Relaxed structures from a DFT study of ZnEt2 adsorbed on amorphous InGaZnO4 with 6.9 OH per nm²

They can include metastable forms and reference structures, such as a clean host or a free molecule. Learned potentials proposed many of the starting structures, and made any amorphous part.

A slab (C4Ga24H38In24O110Zn25), relaxed in r2SCAN+rVV10 with the first 98 atoms held:
225
Lattice="15.4868 0 0 -0.1021 15.0352 0 0 0 36" pbc="T T F"
H 13.029 4.179 5.038
H 4.184 5.554 5
H 5.234 11.696 5.038
H 11.877 13.072 5
O 13.683 4.069 5.732
H 7.177 4.803 5.737
O 5.889 11.587 5.732
H 14.87 12.321 5.737
O 4.207 5.426 5.95
O 11.899 12.943 5.95
O 13.053 0.759 6.05
O 5.259 8.277 6.05
H 0.749 6.621 6.134
H 8.441 14.139 6.134
O 7.815 4.482 6.381
O 0.02 12 6.381
H 9.416 5.014 6.561
H 1.622 12.531 6.561
Zn 7.619 2.545 6.902
Zn 15.311 10.063 6.902
O 5.814 2.281 7.016
Zn 14.177 5.475 7.03
O 0.263 6.619 6.963
O 13.507 9.799 7.016
Zn 6.383 12.993 7.03
O 7.955 14.137 6.963
In 13.474 2.422 7.124
Zn 4.81 3.884 7.088
Ga 4.793 6.894 7.071
In 5.679 9.94 7.124
Zn 12.502 11.401 7.088
Ga 12.486 14.412 7.071
O 10.194 4.968 7.162
O 2.399 12.485 7.162
O 9.234 1.816 7.442
O 1.44 9.334 7.442
O 5.685 5.521 8.051
O 12.799 6.346 8.114
O 13.377 13.039 8.051
O 5.005 13.863 8.114
O 3.44 1.095 8.243
Ga 9.948 3.357 8.173
Zn 7.566 5.383 8.236
O 11.132 8.613 8.243
Ga 2.154 10.875 8.173
Zn 15.258 12.901 8.236
O 14.334 3.949 8.269
O 6.54 11.467 8.269
O 11.721 3.012 8.376
O 3.424 4.023 8.447
H 2.582 4.517 8.396
In 10.544 6.698 8.402
O 3.55 7.158 8.45
O 3.927 10.53 8.376
O 11.116 11.54 8.447
H 10.275 12.035 8.396
In 2.75 14.216 8.402
O 11.243 14.675 8.45
In 5.529 0.868 8.578
In 1.426 7.387 8.645
In 13.221 8.385 8.578
In 9.118 14.905 8.645
O 13.867 1.059 8.787
O 6.073 8.577 8.787
O 8.496 6.919 8.881
O 0.701 14.437 8.881
O 8.463 3.826 9.243
O 0.668 11.343 9.243
O 7.379 0.467 9.582
In 12.734 4.636 9.6
O 1.461 5.46 9.619
O 15.071 7.985 9.582
In 4.939 12.153 9.6
O 9.153 12.978 9.619
Ga 15.463 0.855 9.681
O 1.015 2.371 9.734
Zn 0.083 4.048 9.749
Ga 7.668 8.373 9.681
O 8.707 9.889 9.734
Zn 7.775 11.566 9.749
In 12.019 1.399 9.783
In 4.501 5.53 9.838
In 4.225 8.917 9.783
In 12.194 13.047 9.838
In 3.087 2.375 9.89
In 10.779 9.893 9.89
O 10.985 5.633 10.12
O 3.19 13.151 10.12
O 5.166 2.21 10.183
O 12.858 9.728 10.183
O 9.916 1.225 10.385
Zn 8.12 2.108 10.381
O 2.121 8.743 10.385
Zn 0.326 9.626 10.381
Zn 7.973 4.783 10.968
O 14.294 5.046 10.964
Zn 0.179 12.3 10.968
O 6.499 12.564 10.964
O 6.314 5.733 10.876
O 14.002 13.244 10.882
O 12.484 3.001 10.973
O 4.7 10.516 10.967
O 2.743 0.629 11.117
O 10.435 8.147 11.114
O 3.535 4.277 11.208
O 11.223 11.801 11.213
Zn 14.959 6.871 11.29
Zn 7.151 14.394 11.298
Ga 1.91 5.072 11.436
O 4.291 7.414 11.432
Ga 9.593 12.591 11.439
O 11.988 14.939 11.434
O 15.105 0.849 11.522
O 7.305 8.369 11.519
O 7.453 2.976 11.905
Ga 10.604 6.366 11.862
O 15.148 10.498 11.904
Ga 2.809 13.884 11.861
Ga 10.365 0.484 12.088
Ga 6.082 7.106 12.079
Ga 2.571 8.002 12.089
Ga 13.781 14.621 12.078
O 0.906 3.703 12.19
O 1.345 6.643 12.212
O 8.593 11.223 12.207
O 9.033 14.163 12.217
In 5.419 2.317 12.279
O 9.214 5.155 12.323
In 13.126 9.823 12.277
O 1.413 12.68 12.325
In 9.143 9.136 12.44
In 1.464 1.616 12.455
In 13.268 3.891 12.597
In 5.485 11.402 12.592
O 6.254 0.361 12.668
O 13.961 7.876 12.658
O 12.038 5.624 12.886
O 4.248 13.129 12.86
Zn 8.925 3.354 13.15
Zn 1.14 10.874 13.147
O 10.208 1.94 13.201
O 2.423 9.466 13.178
O 9.801 7.35 13.45
O 3.524 2.244 13.539
O 11.218 9.768 13.53
O 2.018 14.861 13.461
O 5.495 3.879 13.789
Ga 13.351 6.57 13.764
O 6.665 6.949 13.819
O 13.238 11.326 13.847
Ga 5.537 14.081 13.763
O 14.372 14.455 13.82
Ga 0.575 4.101 13.994
O 14.477 5.049 14.011
O 5.28 9.896 14.045
Ga 8.263 11.604 14.018
O 6.693 12.577 14.011
O 13.063 2.389 14.062
H 6.364 3.993 14.233
Zn 8.503 6.116 14.175
Zn 0.729 13.612 14.187
H 14.102 11.444 14.3
O 0.669 2.28 14.434
O 3.727 7.406 14.421
O 8.375 9.781 14.444
O 11.423 14.885 14.373
Ga 11.45 1.69 14.548
O 2.184 4.742 14.533
O 9.886 12.242 14.543
Ga 3.639 9.249 14.556
Zn 14.552 1.332 14.735
Ga 3.853 3.717 14.748
O 8.089 4.266 14.695
O 0.347 11.748 14.74
Zn 6.75 8.855 14.76
Ga 11.569 11.209 14.752
In 2.888 0.785 15.107
In 10.55 8.317 15.094
Zn 5.437 6.429 15.207
Zn 13.166 13.931 15.215
O 12.507 7.295 15.276
O 4.67 14.724 15.283
H 6.681 1.72 15.469
Ga 2.726 6.244 15.478
Ga 10.468 13.73 15.451
H 8.332 3.985 15.582
H 0.759 11.472 15.567
O 4.235 5.185 15.944
H 13.094 7.767 15.877
O 11.958 12.686 15.941
O 9.183 7.015 16.011
O 1.377 14.548 16.012
H 5.247 14.987 16.022
O 2.872 9.863 16.082
O 10.745 2.071 16.184
O 3.633 2.43 16.183
O 11.343 9.93 16.198
O 14.095 0.315 16.34
O 6.352 7.787 16.346
H 5.748 11.422 16.259
H 8.138 2.005 16.395
C 7.052 1.906 16.482
O 1.502 7.016 16.52
H 8.45 7.373 16.53
H 9.718 0.487 16.646
H 11.092 2.856 16.615
H 3.449 10.444 16.587
H 8.241 11.67 16.63
O 9.342 14.588 16.58
H 0.662 14.906 16.554
H 1.741 7.944 16.652
H 6.646 2.877 16.79
H 13.536 0.718 17.011
H 3.36 2.784 17.034
H 10.987 10.301 17.011
H 5.848 8.182 17.062
Zn 7.371 14.038 17.162
C 6.193 11.326 17.254
C 7.516 12.093 17.343
C 6.681 0.787 17.46
H 6.318 10.255 17.459
H 5.6 0.798 17.651
H 5.464 11.706 17.975
H 7.976 11.917 18.325
H 7.105 1.025 18.447

A slab (C4Ga24H38In24O110Zn25), relaxed in r2SCAN+rVV10 with the first 98 atoms held:
225
Lattice="15.4868 0 0 -0.1021 15.0352 0 0 0 36" pbc="T T F"
H 13.029 4.179 5.038
H 4.184 5.554 5
H 5.234 11.696 5.038
H 11.877 13.072 5
O 13.683 4.069 5.732
H 7.177 4.803 5.737
O 5.889 11.587 5.732
H 14.87 12.321 5.737
O 4.207 5.426 5.95
O 11.899 12.943 5.95
O 13.053 0.759 6.05
O 5.259 8.277 6.05
H 0.749 6.621 6.134
H 8.441 14.139 6.134
O 7.815 4.482 6.381
O 0.02 12 6.381
H 9.416 5.014 6.561
H 1.622 12.531 6.561
Zn 7.619 2.545 6.902
Zn 15.311 10.063 6.902
O 5.814 2.281 7.016
Zn 14.177 5.475 7.03
O 0.263 6.619 6.963
O 13.507 9.799 7.016
Zn 6.383 12.993 7.03
O 7.955 14.137 6.963
In 13.474 2.422 7.124
Zn 4.81 3.884 7.088
Ga 4.793 6.894 7.071
In 5.679 9.94 7.124
Zn 12.502 11.401 7.088
Ga 12.486 14.412 7.071
O 10.194 4.968 7.162
O 2.399 12.485 7.162
O 9.234 1.816 7.442
O 1.44 9.334 7.442
O 5.685 5.521 8.051
O 12.799 6.346 8.114
O 13.377 13.039 8.051
O 5.005 13.863 8.114
O 3.44 1.095 8.243
Ga 9.948 3.357 8.173
Zn 7.566 5.383 8.236
O 11.132 8.613 8.243
Ga 2.154 10.875 8.173
Zn 15.258 12.901 8.236
O 14.334 3.949 8.269
O 6.54 11.467 8.269
O 11.721 3.012 8.376
O 3.424 4.023 8.447
H 2.582 4.517 8.396
In 10.544 6.698 8.402
O 3.55 7.158 8.45
O 3.927 10.53 8.376
O 11.116 11.54 8.447
H 10.275 12.035 8.396
In 2.75 14.216 8.402
O 11.243 14.675 8.45
In 5.529 0.868 8.578
In 1.426 7.387 8.645
In 13.221 8.385 8.578
In 9.118 14.905 8.645
O 13.867 1.059 8.787
O 6.073 8.577 8.787
O 8.496 6.919 8.881
O 0.701 14.437 8.881
O 8.463 3.826 9.243
O 0.668 11.343 9.243
O 7.379 0.467 9.582
In 12.734 4.636 9.6
O 1.461 5.46 9.619
O 15.071 7.985 9.582
In 4.939 12.153 9.6
O 9.153 12.978 9.619
Ga 15.463 0.855 9.681
O 1.015 2.371 9.734
Zn 0.083 4.048 9.749
Ga 7.668 8.373 9.681
O 8.707 9.889 9.734
Zn 7.775 11.566 9.749
In 12.019 1.399 9.783
In 4.501 5.53 9.838
In 4.225 8.917 9.783
In 12.194 13.047 9.838
In 3.087 2.375 9.89
In 10.779 9.893 9.89
O 10.985 5.633 10.12
O 3.19 13.151 10.12
O 5.166 2.21 10.183
O 12.858 9.728 10.183
O 9.916 1.225 10.385
Zn 8.12 2.108 10.381
O 2.121 8.743 10.385
Zn 0.326 9.626 10.381
Zn 7.973 4.783 10.968
O 14.294 5.046 10.964
Zn 0.179 12.3 10.968
O 6.499 12.564 10.964
O 6.312 5.732 10.879
O 14.003 13.245 10.881
O 12.485 3.001 10.973
O 4.702 10.515 10.969
O 2.741 0.63 11.116
O 10.435 8.145 11.113
O 3.535 4.278 11.208
O 11.225 11.802 11.213
Zn 14.958 6.871 11.29
Zn 7.152 14.393 11.299
Ga 1.91 5.073 11.436
O 4.291 7.415 11.437
Ga 9.595 12.593 11.437
O 11.988 14.94 11.434
O 15.104 0.851 11.522
O 7.306 8.366 11.52
O 7.453 2.977 11.905
Ga 10.603 6.365 11.863
O 15.147 10.498 11.902
Ga 2.807 13.886 11.86
Ga 10.366 0.485 12.089
Ga 6.082 7.104 12.083
Ga 2.569 8.004 12.086
Ga 13.782 14.623 12.078
O 0.907 3.705 12.192
O 1.346 6.643 12.213
O 8.598 11.225 12.203
O 9.035 14.163 12.219
In 5.42 2.32 12.279
O 9.212 5.155 12.325
In 13.124 9.822 12.277
O 1.412 12.682 12.326
In 9.147 9.135 12.439
In 1.463 1.618 12.455
In 13.268 3.89 12.597
In 5.479 11.406 12.595
O 6.254 0.365 12.666
O 13.962 7.875 12.658
O 12.039 5.623 12.885
O 4.245 13.133 12.859
Zn 1.136 10.875 13.147
O 10.207 1.941 13.202
Zn 8.923 3.353 13.151
O 2.422 9.468 13.172
O 9.801 7.346 13.45
O 3.523 2.248 13.539
O 11.217 9.767 13.524
O 2.016 14.864 13.461
O 5.497 3.879 13.791
Ga 13.352 6.568 13.764
O 6.658 6.956 13.828
Ga 5.536 14.085 13.76
O 14.373 14.456 13.819
O 13.24 11.313 13.856
Ga 0.578 4.102 13.996
O 14.478 5.048 14.011
Ga 8.263 11.604 14.012
O 6.696 12.585 13.995
O 13.06 2.388 14.064
O 5.267 9.923 14.073
H 6.366 3.998 14.235
Zn 8.498 6.117 14.179
Zn 0.73 13.614 14.188
H 14.104 11.437 14.306
O 0.67 2.281 14.435
O 3.725 7.422 14.45
O 8.375 9.778 14.431
O 11.418 14.882 14.369
O 2.188 4.745 14.534
Ga 11.448 1.687 14.551
Ga 3.626 9.263 14.563
O 9.88 12.23 14.564
Zn 14.551 1.334 14.736
Ga 3.857 3.722 14.749
O 8.086 4.263 14.698
Zn 6.745 8.866 14.747
O 0.346 11.75 14.74
Ga 11.569 11.199 14.759
In 2.887 0.79 15.106
In 10.55 8.313 15.093
Zn 5.434 6.454 15.232
Zn 13.168 13.928 15.212
O 12.506 7.29 15.276
O 4.667 14.725 15.28
Ga 10.47 13.725 15.449
H 6.712 1.664 15.487
Ga 2.724 6.244 15.487
H 8.327 3.981 15.585
H 0.758 11.465 15.564
O 4.238 5.191 15.948
H 13.09 7.758 15.882
O 11.962 12.683 15.937
O 9.174 7.018 16.01
O 1.38 14.55 16.013
H 5.241 14.978 16.023
O 2.826 9.886 16.071
O 10.744 2.055 16.19
O 3.637 2.433 16.183
O 11.346 9.917 16.204
O 14.093 0.313 16.338
H 8.15 1.969 16.437
O 6.349 7.829 16.355
H 7.39 11.576 16.354
C 7.065 1.855 16.507
O 1.487 6.999 16.527
H 8.443 7.383 16.528
H 11.084 2.844 16.621
H 3.363 10.523 16.551
O 9.335 14.556 16.589
H 0.665 14.906 16.556
H 9.691 0.459 16.657
H 1.71 7.931 16.66
H 6.643 2.823 16.806
H 13.534 0.714 17.009
H 3.366 2.788 17.034
H 10.912 10.289 16.98
H 5.855 8.231 17.074
Zn 7.371 13.978 17.205
C 7.524 12.024 17.348
C 6.689 0.736 17.485
H 9.707 11.912 17.489
H 5.606 0.744 17.668
H 6.665 11.651 17.919
H 8.885 10.411 17.963
C 8.817 11.508 17.985
H 7.104 0.981 18.474
H 8.896 11.809 19.032

A slab (C4Ga24H38In24O110Zn25), relaxed in r2SCAN+rVV10 with the first 98 atoms held:
225
Lattice="15.4868 0 0 -0.1021 15.0352 0 0 0 36" pbc="T T F"
H 13.029 4.179 5.038
H 4.184 5.554 5
H 5.234 11.696 5.038
H 11.877 13.072 5
O 13.683 4.069 5.732
H 7.177 4.803 5.737
O 5.889 11.587 5.732
H 14.87 12.321 5.737
O 4.207 5.426 5.95
O 11.899 12.943 5.95
O 13.053 0.759 6.05
O 5.259 8.277 6.05
H 0.749 6.621 6.134
H 8.441 14.139 6.134
O 7.815 4.482 6.381
O 0.02 12 6.381
H 9.416 5.014 6.561
H 1.622 12.531 6.561
Zn 7.619 2.545 6.902
Zn 15.311 10.063 6.902
O 5.814 2.281 7.016
Zn 14.177 5.475 7.03
O 0.263 6.619 6.963
O 13.507 9.799 7.016
Zn 6.383 12.993 7.03
O 7.955 14.137 6.963
In 13.474 2.422 7.124
Zn 4.81 3.884 7.088
Ga 4.793 6.894 7.071
In 5.679 9.94 7.124
Zn 12.502 11.401 7.088
Ga 12.486 14.412 7.071
O 10.194 4.968 7.162
O 2.399 12.485 7.162
O 9.234 1.816 7.442
O 1.44 9.334 7.442
O 5.685 5.521 8.051
O 12.799 6.346 8.114
O 13.377 13.039 8.051
O 5.005 13.863 8.114
O 3.44 1.095 8.243
Ga 9.948 3.357 8.173
Zn 7.566 5.383 8.236
O 11.132 8.613 8.243
Ga 2.154 10.875 8.173
Zn 15.258 12.901 8.236
O 14.334 3.949 8.269
O 6.54 11.467 8.269
O 11.721 3.012 8.376
O 3.424 4.023 8.447
H 2.582 4.517 8.396
In 10.544 6.698 8.402
O 3.55 7.158 8.45
O 3.927 10.53 8.376
O 11.116 11.54 8.447
H 10.275 12.035 8.396
In 2.75 14.216 8.402
O 11.243 14.675 8.45
In 5.529 0.868 8.578
In 1.426 7.387 8.645
In 13.221 8.385 8.578
In 9.118 14.905 8.645
O 13.867 1.059 8.787
O 6.073 8.577 8.787
O 8.496 6.919 8.881
O 0.701 14.437 8.881
O 8.463 3.826 9.243
O 0.668 11.343 9.243
O 7.379 0.467 9.582
In 12.734 4.636 9.6
O 1.461 5.46 9.619
O 15.071 7.985 9.582
In 4.939 12.153 9.6
O 9.153 12.978 9.619
Ga 15.463 0.855 9.681
O 1.015 2.371 9.734
Zn 0.083 4.048 9.749
Ga 7.668 8.373 9.681
O 8.707 9.889 9.734
Zn 7.775 11.566 9.749
In 12.019 1.399 9.783
In 4.501 5.53 9.838
In 4.225 8.917 9.783
In 12.194 13.047 9.838
In 3.087 2.375 9.89
In 10.779 9.893 9.89
O 10.985 5.633 10.12
O 3.19 13.151 10.12
O 5.166 2.21 10.183
O 12.858 9.728 10.183
O 9.916 1.225 10.385
Zn 8.12 2.108 10.381
O 2.121 8.743 10.385
Zn 0.326 9.626 10.381
Zn 7.973 4.783 10.968
O 14.294 5.046 10.964
Zn 0.179 12.3 10.968
O 6.499 12.564 10.964
O 6.312 5.731 10.881
O 14.003 13.245 10.879
O 12.478 3.005 10.969
O 4.702 10.516 10.967
O 2.743 0.627 11.11
O 10.438 8.147 11.12
O 3.533 4.28 11.209
O 11.224 11.801 11.213
Zn 14.959 6.873 11.291
Zn 7.152 14.392 11.3
Ga 1.907 5.073 11.438
O 4.292 7.414 11.436
Ga 9.594 12.592 11.437
O 11.988 14.937 11.428
O 15.101 0.853 11.52
O 7.308 8.365 11.521
O 7.456 2.974 11.908
Ga 10.602 6.363 11.865
O 15.145 10.495 11.902
Ga 2.805 13.883 11.859
Ga 10.368 0.481 12.09
Ga 6.084 7.104 12.084
Ga 2.572 8.003 12.088
Ga 13.78 14.623 12.076
O 0.897 3.705 12.192
O 1.345 6.645 12.211
O 8.601 11.226 12.213
O 9.034 14.162 12.218
In 5.421 2.314 12.282
O 9.211 5.149 12.331
In 13.123 9.818 12.277
O 1.415 12.672 12.324
In 1.461 1.62 12.44
In 9.145 9.136 12.446
In 13.282 3.89 12.586
In 5.483 11.408 12.591
O 6.252 0.362 12.663
O 13.957 7.87 12.66
O 12.038 5.617 12.886
O 4.239 13.128 12.863
Zn 1.135 10.867 13.146
O 10.22 1.935 13.213
Zn 8.93 3.344 13.151
O 2.422 9.465 13.176
O 2.003 14.864 13.449
O 3.514 2.257 13.527
O 9.794 7.342 13.453
O 11.208 9.765 13.534
O 5.509 3.852 13.813
Ga 13.35 6.563 13.766
O 6.664 6.945 13.828
Ga 5.52 14.092 13.763
O 14.381 14.444 13.812
O 13.238 11.305 13.853
O 13.104 2.356 14.01
Ga 0.578 4.098 13.999
O 14.478 5.044 14.017
O 5.277 9.907 14.047
Ga 8.259 11.612 14.02
O 6.693 12.592 13.99
Zn 8.498 6.099 14.181
Zn 0.73 13.599 14.178
H 6.375 3.968 14.262
H 14.103 11.425 14.303
O 11.432 14.859 14.341
O 0.693 2.276 14.442
O 3.73 7.421 14.439
O 8.372 9.787 14.446
Ga 11.498 1.663 14.524
O 2.186 4.754 14.524
Ga 3.636 9.264 14.56
O 9.873 12.236 14.59
Zn 14.58 1.315 14.735
Ga 3.851 3.723 14.744
O 8.102 4.234 14.719
O 0.346 11.738 14.741
Zn 6.747 8.862 14.751
Ga 11.567 11.198 14.76
In 2.842 0.809 15.095
In 10.544 8.308 15.097
Zn 5.434 6.45 15.228
Zn 13.181 13.916 15.207
O 12.502 7.286 15.277
O 4.638 14.761 15.266
Ga 2.724 6.25 15.478
Ga 10.492 13.727 15.464
H 8.348 3.962 15.609
H 0.768 11.461 15.564
H 7.189 1.586 15.659
H 5.346 0.148 15.9
O 4.233 5.191 15.941
H 13.087 7.761 15.878
O 11.978 12.672 15.937
O 9.175 7.005 16.012
O 1.348 14.552 15.997
O 2.865 9.899 16.075
O 10.938 2.02 16.22
O 3.592 2.445 16.183
O 11.349 9.913 16.203
H 5.544 11.841 16.177
O 14.068 0.322 16.334
O 6.346 7.823 16.355
O 1.489 7.011 16.518
H 8.443 7.367 16.533
H 11.162 2.889 16.562
H 3.438 10.499 16.563
O 9.46 14.641 16.636
H 0.643 14.889 16.565
H 9.888 0.526 16.67
C 6.96 1.293 16.695
H 1.722 7.938 16.66
H 8.023 11.984 16.687
H 5.897 1.525 16.831
Zn 7.367 14.425 16.926
H 13.462 0.744 16.951
H 3.283 2.813 17.016
H 11.008 10.28 17.024
H 5.841 8.229 17.064
C 5.926 11.799 17.2
C 7.281 12.503 17.314
H 8.809 2.157 17.509
H 7.433 3.261 17.548
H 5.983 10.738 17.484
C 7.729 2.21 17.661
H 5.178 12.264 17.848
H 7.671 12.389 18.335
H 7.54 1.951 18.706

A slab (C4Ga24H38In24O110Zn25), relaxed in r2SCAN+rVV10 with the first 98 atoms held:
225
Lattice="15.4868 0 0 -0.1021 15.0352 0 0 0 36" pbc="T T F"
H 13.029 4.179 5.038
H 4.184 5.554 5
H 5.234 11.696 5.038
H 11.877 13.072 5
O 13.683 4.069 5.732
H 7.177 4.803 5.737
O 5.889 11.587 5.732
H 14.87 12.321 5.737
O 4.207 5.426 5.95
O 11.899 12.943 5.95
O 13.053 0.759 6.05
O 5.259 8.277 6.05
H 0.749 6.621 6.134
H 8.441 14.139 6.134
O 7.815 4.482 6.381
O 0.02 12 6.381
H 9.416 5.014 6.561
H 1.622 12.531 6.561
Zn 7.619 2.545 6.902
Zn 15.311 10.063 6.902
O 5.814 2.281 7.016
Zn 14.177 5.475 7.03
O 0.263 6.619 6.963
O 13.507 9.799 7.016
Zn 6.383 12.993 7.03
O 7.955 14.137 6.963
In 13.474 2.422 7.124
Zn 4.81 3.884 7.088
Ga 4.793 6.894 7.071
In 5.679 9.94 7.124
Zn 12.502 11.401 7.088
Ga 12.486 14.412 7.071
O 10.194 4.968 7.162
O 2.399 12.485 7.162
O 9.234 1.816 7.442
O 1.44 9.334 7.442
O 5.685 5.521 8.051
O 12.799 6.346 8.114
O 13.377 13.039 8.051
O 5.005 13.863 8.114
O 3.44 1.095 8.243
Ga 9.948 3.357 8.173
Zn 7.566 5.383 8.236
O 11.132 8.613 8.243
Ga 2.154 10.875 8.173
Zn 15.258 12.901 8.236
O 14.334 3.949 8.269
O 6.54 11.467 8.269
O 11.721 3.012 8.376
O 3.424 4.023 8.447
H 2.582 4.517 8.396
In 10.544 6.698 8.402
O 3.55 7.158 8.45
O 3.927 10.53 8.376
O 11.116 11.54 8.447
H 10.275 12.035 8.396
In 2.75 14.216 8.402
O 11.243 14.675 8.45
In 5.529 0.868 8.578
In 1.426 7.387 8.645
In 13.221 8.385 8.578
In 9.118 14.905 8.645
O 13.867 1.059 8.787
O 6.073 8.577 8.787
O 8.496 6.919 8.881
O 0.701 14.437 8.881
O 8.463 3.826 9.243
O 0.668 11.343 9.243
O 7.379 0.467 9.582
In 12.734 4.636 9.6
O 1.461 5.46 9.619
O 15.071 7.985 9.582
In 4.939 12.153 9.6
O 9.153 12.978 9.619
Ga 15.463 0.855 9.681
O 1.015 2.371 9.734
Zn 0.083 4.048 9.749
Ga 7.668 8.373 9.681
O 8.707 9.889 9.734
Zn 7.775 11.566 9.749
In 12.019 1.399 9.783
In 4.501 5.53 9.838
In 4.225 8.917 9.783
In 12.194 13.047 9.838
In 3.087 2.375 9.89
In 10.779 9.893 9.89
O 10.985 5.633 10.12
O 3.19 13.151 10.12
O 5.166 2.21 10.183
O 12.858 9.728 10.183
O 9.916 1.225 10.385
Zn 8.12 2.108 10.381
O 2.121 8.743 10.385
Zn 0.326 9.626 10.381
Zn 7.973 4.783 10.968
O 14.294 5.046 10.964
Zn 0.179 12.3 10.968
O 6.499 12.564 10.964
O 6.309 5.734 10.879
O 14.005 13.246 10.88
O 12.504 2.999 10.971
O 4.684 10.519 10.973
O 2.747 0.629 11.12
O 10.433 8.144 11.105
O 3.535 4.281 11.21
O 11.227 11.799 11.211
Zn 14.947 6.873 11.292
Zn 7.164 14.39 11.29
Ga 1.909 5.072 11.433
Ga 9.6 12.591 11.438
O 11.988 14.932 11.431
O 15.104 0.848 11.521
O 4.282 7.417 11.461
O 7.299 8.366 11.521
O 7.451 2.98 11.9
Ga 10.596 6.367 11.861
O 15.149 10.495 11.904
Ga 2.809 13.88 11.865
Ga 10.37 0.483 12.09
Ga 6.084 7.099 12.092
Ga 2.55 8.006 12.066
Ga 13.78 14.619 12.082
O 0.908 3.707 12.197
O 1.342 6.637 12.219
O 8.588 11.223 12.185
O 9.037 14.163 12.211
In 5.429 2.304 12.277
O 9.21 5.154 12.325
In 13.117 9.836 12.281
O 1.423 12.665 12.324
In 1.457 1.615 12.449
In 9.147 9.138 12.434
In 13.275 3.896 12.602
In 5.48 11.403 12.596
O 6.268 0.357 12.658
O 13.961 7.884 12.658
O 12.039 5.622 12.882
O 4.248 13.138 12.883
Zn 8.925 3.35 13.148
O 10.222 1.956 13.167
O 2.393 9.421 13.2
Zn 1.131 10.866 13.163
O 9.785 7.348 13.439
O 3.513 2.251 13.532
O 11.205 9.775 13.519
O 2.001 14.858 13.456
O 5.53 3.814 13.829
Ga 13.334 6.583 13.762
O 6.649 6.926 13.835
O 13.216 11.347 13.837
Ga 5.562 14.081 13.763
O 14.363 14.462 13.824
Ga 0.589 4.105 13.998
O 14.497 5.078 14.028
O 5.275 9.891 14.049
Ga 8.268 11.61 13.995
O 6.685 12.561 14.013
O 13.069 2.407 14.071
Zn 8.506 6.093 14.186
Zn 0.716 13.606 14.192
H 6.393 3.95 14.277
H 14.078 11.459 14.298
O 0.678 2.285 14.442
O 8.372 9.788 14.431
O 11.421 14.93 14.402
O 9.878 12.265 14.513
Ga 11.43 1.735 14.552
O 2.203 4.754 14.552
Ga 3.623 9.295 14.577
Zn 14.548 1.337 14.733
O 8.116 4.226 14.728
O 3.754 7.468 14.669
Zn 6.753 8.844 14.736
Ga 11.542 11.238 14.741
O 0.313 11.752 14.729
Ga 3.876 3.702 14.751
In 2.871 0.789 15.095
In 10.531 8.321 15.087
Zn 13.133 13.957 15.221
Zn 5.482 6.459 15.319
O 12.493 7.321 15.264
O 4.719 14.8 15.277
Ga 10.413 13.769 15.456
H 8.502 3.951 15.567
Ga 2.775 6.199 15.57
H 0.717 11.461 15.557
H 15.277 9.043 15.667
H 13.07 7.9 15.782
H 5.409 0.236 15.879
O 2.808 10.207 15.933
O 11.919 12.712 15.931
O 4.279 5.149 15.97
O 9.197 6.989 16.002
O 1.393 14.535 16.011
O 10.64 2.312 16.082
O 3.675 2.404 16.184
O 11.296 9.953 16.175
O 14.126 0.311 16.341
H 3.391 10.853 16.345
H 0.66 6.815 16.417
O 6.483 7.798 16.366
H 8.443 7.345 16.497
H 13.849 9.637 16.524
O 9.173 14.54 16.479
H 9.515 0.43 16.626
H 11.15 2.972 16.558
H 0.673 14.886 16.552
O 1.571 6.914 16.712
C 14.794 9.09 16.652
H 14.54 8.06 16.944
H 3.405 2.759 17.035
H 11.005 10.31 17.018
H 13.612 0.701 17.052
H 6.012 8.185 17.112
H 0.324 10.783 17.53
C 0.212 9.708 17.722
H 5.018 9.976 17.669
H 4.158 7.557 17.816
Zn 2.005 8.911 17.799
C 3.767 8.353 18.469
C 4.806 9.471 18.62
H 15.192 9.649 18.691
H 5.77 9.128 19.021
H 4.456 10.251 19.301
H 3.633 7.86 19.438
